Relaxed structures: Fr5BrClI3

The Br and I atoms of Fr5BrClI3 were arranged in different patterns on the sites that they share. All patterns used one cell of 20 atoms with 8 of these sites, and the atoms and the lattice relaxed.

Fr5BrClI3 (P1), Cm order with 37% unlike pairs, relaxed in r2SCAN (VASP):
20
Lattice="-8.976 2.7154 -0.0321 0 10.8617 0.0002 -2.3816 -2.7156 -11.5675" pbc="T T T"
Fr -2.499 2.715 -11.528
Fr -2.499 8.146 -11.528
Cl -4.766 0.001 -10.487
Cl -4.766 5.431 -10.487
Fr -6.989 2.716 -9.492
Fr -6.989 8.146 -9.492
I -9.524 5.431 -8.195
I -9.524 10.861 -8.195
Fr -3.205 0 -7.174
Fr -3.205 5.43 -7.174
I -5.637 2.715 -5.784
I -5.637 8.146 -5.784
Fr -8.142 5.43 -4.515
Fr -8.142 10.861 -4.515
I -1.808 0 -3.467
I -1.808 5.431 -3.467
Fr -4.262 2.715 -2.057
Fr -4.262 8.146 -2.057
Br -6.659 5.431 -1.065
Br -6.659 10.862 -1.065

Fr5BrClI3 (P1), Cm order with 37% unlike pairs, relaxed in PBEsol (VASP):
20
Lattice="-8.8115 2.6583 -0.0054 0.0001 10.6333 0.0003 -2.3042 -2.6586 -11.3773" pbc="T T T"
Fr -2.409 2.658 -11.342
Fr -2.409 7.975 -11.342
Cl -4.656 -0.001 -10.304
Cl -4.656 5.316 -10.304
Fr -6.852 2.658 -9.308
Fr -6.852 7.975 -9.308
I -9.342 5.316 -8.03
I -9.342 10.633 -8.03
Fr -3.135 0 -7.043
Fr -3.135 5.316 -7.042
I -5.519 2.658 -5.675
I -5.519 7.975 -5.675
Fr -7.977 5.317 -4.424
Fr -7.977 10.633 -4.424
I -1.755 0 -3.412
I -1.755 5.317 -3.412
Fr -4.159 2.659 -2.026
Fr -4.159 7.975 -2.026
Br -6.52 5.317 -1.034
Br -6.52 10.634 -1.034

Fr5BrClI3 (P1), Cm order with 42% unlike pairs, relaxed in r2SCAN (VASP):
20
Lattice="-9.0249 2.7039 -0.0466 0.0002 10.8162 0.0004 -2.4131 -2.7045 -11.578" pbc="T T T"
Fr -2.728 2.704 -11.474
Fr -2.728 8.112 -11.474
Cl -4.941 0 -10.44
Cl -4.941 5.408 -10.44
Fr -7.077 2.704 -9.281
Fr -7.077 8.112 -9.281
I -9.745 5.408 -8.194
I -9.745 10.816 -8.194
Fr -3.393 0 -7.096
Fr -3.393 5.408 -7.096
Br -5.618 2.704 -5.795
Br -5.618 8.112 -5.795
Fr -7.987 5.408 -4.729
Fr -7.987 10.816 -4.728
I -1.618 0 -3.579
I -1.618 5.408 -3.578
Fr -4.102 2.704 -2.244
Fr -4.102 8.112 -2.244
I -6.675 5.408 -1.057
I -6.675 10.816 -1.057

Fr5BrClI3 (P1), Cm order with 42% unlike pairs, relaxed in PBEsol (VASP):
20
Lattice="-8.8749 2.6498 -0.0528 0.0002 10.5996 0.0005 -2.3821 -2.6504 -11.3572" pbc="T T T"
Fr -2.677 2.649 -11.257
Fr -2.677 7.949 -11.257
Cl -4.863 0 -10.234
Cl -4.862 5.3 -10.234
Fr -6.981 2.65 -9.111
Fr -6.981 7.95 -9.11
I -9.596 5.299 -8.042
I -9.596 10.599 -8.042
Fr -3.336 -0.001 -6.95
Fr -3.336 5.299 -6.95
Br -5.536 2.649 -5.692
Br -5.536 7.949 -5.692
Fr -7.867 5.299 -4.647
Fr -7.867 10.599 -4.646
I -1.591 0 -3.507
I -1.591 5.3 -3.507
Fr -4.034 2.65 -2.208
Fr -4.034 7.95 -2.208
I -6.558 5.3 -1.052
I -6.558 10.599 -1.052

Fr5BrClI3 (P-1), P1 order with 42% unlike pairs, relaxed in PBEsol (VASP):
{"group": "P-1", "cell": {"a": 9.201, "b": 10.656, "c": 11.913, "alpha": 102.88, "beta": 97.12, "gamma": 106.82}, "sites": [["Br", "2i", 0.4199, 0.055, 0.8057], ["Cl", "2i", 0.0059, 0.2495, 0.001], ["Fr", "1f", 0.5, 0, 0.5], ["Fr", "1h", 0.5, 0.5, 0.5], ["Fr", "2i", 0.1138, 0.7156, 0.7209], ["Fr", "2i", 0.1204, 0.2024, 0.7211], ["Fr", "2i", 0.2709, 0.601, 0.096], ["Fr", "2i", 0.279, 0.0816, 0.084], ["I", "2i", 0.1817, 0.648, 0.4031], ["I", "2i", 0.1922, 0.1462, 0.3986], ["I", "2i", 0.4221, 0.5589, 0.8115]]}

Fr5BrClI3 (P1), P1 order with 40% unlike pairs, relaxed in PBEsol (VASP):
20
Lattice="-8.8276 2.6592 -0.0367 0.0006 10.6385 0.0008 -2.3492 -2.6606 -11.3716" pbc="T T T"
Fr -2.527 2.721 -11.332
Cl -4.67 -0.029 -10.252
Cl -4.738 5.343 -10.298
Fr -6.936 7.994 -9.313
Fr -6.836 2.64 -9.23
I -9.441 5.311 -8.099
I -9.425 10.643 -8.07
Fr -3.199 5.345 -7.035
Fr -3.133 -0.027 -6.93
I -5.631 7.99 -5.674
I -5.515 2.649 -5.622
Fr -8.123 5.247 -4.533
Fr -8.08 10.707 -4.427
Br -1.676 -0.013 -3.398
I -1.776 5.328 -3.435
Fr -3.989 2.504 -2.071
Fr -4.055 8.136 -2.132
I -6.474 5.313 -1.1
Br -6.533 10.65 -1.077
Fr -0.178 10.579 -0.011
